Relaxed surfaces of ZnWN2 (P63mc)

Miller indices refer to the conventional cell with roughly a = 2.9 Å, c = 11.5 Å. A slab's termination, or an adsorbate's site, needn't be the most stable one. Unless it was free, the lattice is the bulk crystal's, which may come from another functional.

A (0001) slab (4 N, 2 W and 2 Zn atoms), relaxed in r2SCAN with the first 3 atoms held:
8
Lattice="2.9169 0 0 -1.4585 2.5261 0 0 0 24.898" pbc="T T F"
Zn 1.458 0.842 11.801
N 0 1.684 13.097
W 1.458 0.842 14.436
N 1.458 0.842 7.589
W 0 1.684 8.651
N 1.458 0.842 9.933
N 0 1.684 15.618
Zn 0 1.684 17.593

A (10-15) slab (28 N, 14 W and 14 Zn atoms), relaxed in r2SCAN with the first 22 atoms held:
56
Lattice="2.9169 0 0 1.4585 17.0509 0 0 0 26.5071" pbc="T T F"
W 1.458 6.241 10.907
Zn 1.458 10.813 10.935
N 1.458 4.094 11.047
N 2.917 16.519 10.959
N 2.917 7.682 11.242
W 2.917 14.455 11.19
Zn 1.458 0.729 12.349
N 2.917 11.06 12.461
W 2.917 4.37 12.604
Zn 2.917 8.942 12.632
N 2.917 2.223 12.744
N 1.458 14.648 12.656
N 1.458 5.81 12.939
W 1.458 12.583 12.887
Zn 1.458 15.908 14.046
N 1.458 9.189 14.158
W 1.458 2.499 14.301
Zn 1.458 7.071 14.329
N 1.458 0.352 14.441
N 2.917 12.776 14.353
N 2.917 3.939 14.636
W 2.917 10.712 14.584
Zn 1.458 15.276 6.727
N 2.917 0.073 7.357
N 1.458 3.112 7.626
N 2.917 11.393 7.561
N 1.458 8.167 7.662
W 1.458 10.092 7.798
Zn 2.917 13.368 7.79
W 1.458 1.359 7.998
Zn 1.458 4.8 8.489
W 2.917 8.103 9.148
N 2.917 14.894 9.119
N 2.917 6.008 9.34
N 2.917 1.343 9.435
W 1.458 16.324 9.486
N 1.458 9.55 9.638
Zn 2.917 2.77 10.594
N 1.458 12.993 10.872
N 2.917 7.381 15.754
W 2.917 0.646 15.964
N 1.458 10.92 16.033
Zn 2.917 13.558 16.025
N 1.458 15.553 16.075
W 1.458 8.883 16.264
N 1.458 2.082 16.368
Zn 2.917 4.325 16.535
N 1.458 5.448 17.5
W 2.917 15.781 17.521
W 2.917 6.875 17.612
N 2.917 8.875 17.787
N 2.917 13.905 17.979
N 2.917 0.102 18.06
Zn 1.458 1.708 18.406
Zn 1.458 12.619 18.425
Zn 2.917 10.62 18.578

A (10-13) slab (40 N, 20 W and 20 Zn atoms), relaxed in r2SCAN with the first 28 atoms held:
80
Lattice="5.8338 0 0 1.4585 13.7343 0 0 0 25.2738" pbc="T T F"
Zn 1.458 9.088 10.863
Zn 4.375 9.088 10.863
N 1.458 13.229 11.584
N 4.375 13.229 11.584
N 2.917 6.129 11.935
N 5.834 6.129 11.935
W 1.458 4.651 11.966
W 4.375 4.651 11.966
N 2.917 9.705 12.281
N 5.834 9.705 12.281
W 1.458 11.286 12.317
W 4.375 11.286 12.317
Zn 2.917 1.059 12.619
Zn 5.834 1.059 12.619
N 1.458 2.605 12.632
N 4.375 2.605 12.632
Zn 2.917 7.694 12.97
Zn 5.834 7.694 12.97
N 2.917 11.835 13.69
N 5.834 11.835 13.69
N 1.458 4.735 14.041
N 4.375 4.735 14.041
W 2.917 3.257 14.073
W 5.834 3.257 14.073
N 1.458 8.311 14.388
N 4.375 8.311 14.388
W 2.917 9.892 14.424
W 5.834 9.892 14.424
Zn 3.85 2.32 7.036
N 5.823 2.165 7.329
N 2.924 8.766 7.483
Zn 2.901 10.684 7.733
Zn 5.994 4.079 7.87
N 5.841 8.921 7.861
W 1.406 7.545 7.972
W 4.444 7.531 7.969
N 2.9 12.619 8.009
N 5.828 12.64 8.06
W 2.924 0.214 8.215
W 5.806 0.464 8.182
N 1.434 5.549 8.352
N 4.436 5.547 8.355
Zn 5.834 10.699 8.487
N 1.448 0.865 9.52
N 4.374 0.894 9.563
W 2.927 5.969 9.798
W 5.838 6.005 9.86
N 1.474 7.499 9.902
N 4.372 7.5 9.901
N 1.442 11.109 10.188
N 4.382 11.112 10.182
W 2.895 12.611 10.209
W 5.843 12.668 10.247
Zn 1.495 2.576 10.316
Zn 4.348 2.602 10.334
N 2.914 4.023 10.545
N 5.842 4.006 10.526
N 2.917 1.21 14.672
N 5.833 1.211 14.666
Zn 2.92 13.339 14.719
Zn 5.831 13.343 14.717
Zn 1.439 6.351 15.002
Zn 4.396 6.351 15.003
N 1.447 10.457 15.819
N 4.386 10.458 15.819
W 1.449 1.721 16.081
W 4.384 1.72 16.083
N 5.836 3.184 16.335
N 2.917 6.776 16.319
N 2.915 3.129 16.358
W 1.521 8.524 16.537
W 4.313 8.524 16.537
N 5.833 7.019 16.627
Zn 1.456 12.235 16.729
Zn 4.377 12.236 16.731
N 2.916 13.587 16.769
N 5.835 13.603 16.782
Zn 2.911 4.953 16.85
Zn 5.84 5.056 16.863
N 2.917 8.924 17.764

A (10-12) slab (20 N, 10 W and 10 Zn atoms), relaxed in r2SCAN with the first 16 atoms held:
40
Lattice="2.9169 0 0 0 12.519 0 0 0 26.0035" pbc="T T F"
N 1.458 1.824 10.942
Zn 1.458 10.14 10.929
N 0 5.067 11.452
Zn 1.458 3.541 11.7
W 1.458 0.032 11.993
N 0 10.986 12.223
N 0 7.404 12.483
W 1.458 5.952 12.763
Zn 0 9.121 13.24
N 0 0.805 13.254
N 1.458 4.047 13.764
Zn 0 2.522 14.011
W 0 11.532 14.304
N 1.458 9.967 14.534
N 1.458 6.384 14.794
W 0 4.932 15.074
W 1.458 1.916 7.442
N 0 0.531 7.586
N 0 9.328 7.85
Zn 0 11.197 8.052
W 1.458 8.077 8.332
N 0 2.877 8.499
Zn 0 4.706 9.013
N 1.458 6.14 9.082
W 0 1.02 9.699
N 1.458 12.026 9.928
N 1.458 8.404 10.248
W 0 6.919 10.476
Zn 1.458 8.164 15.501
N 1.458 12.268 15.54
N 0 3.007 15.999
Zn 1.458 1.406 16.347
W 1.458 10.568 16.714
N 0 8.922 16.844
W 1.458 3.757 17.301
N 0 5.224 17.316
Zn 0 7.128 17.539
N 0 11.415 17.832
N 1.458 2.09 18.324
Zn 0 0.726 18.507
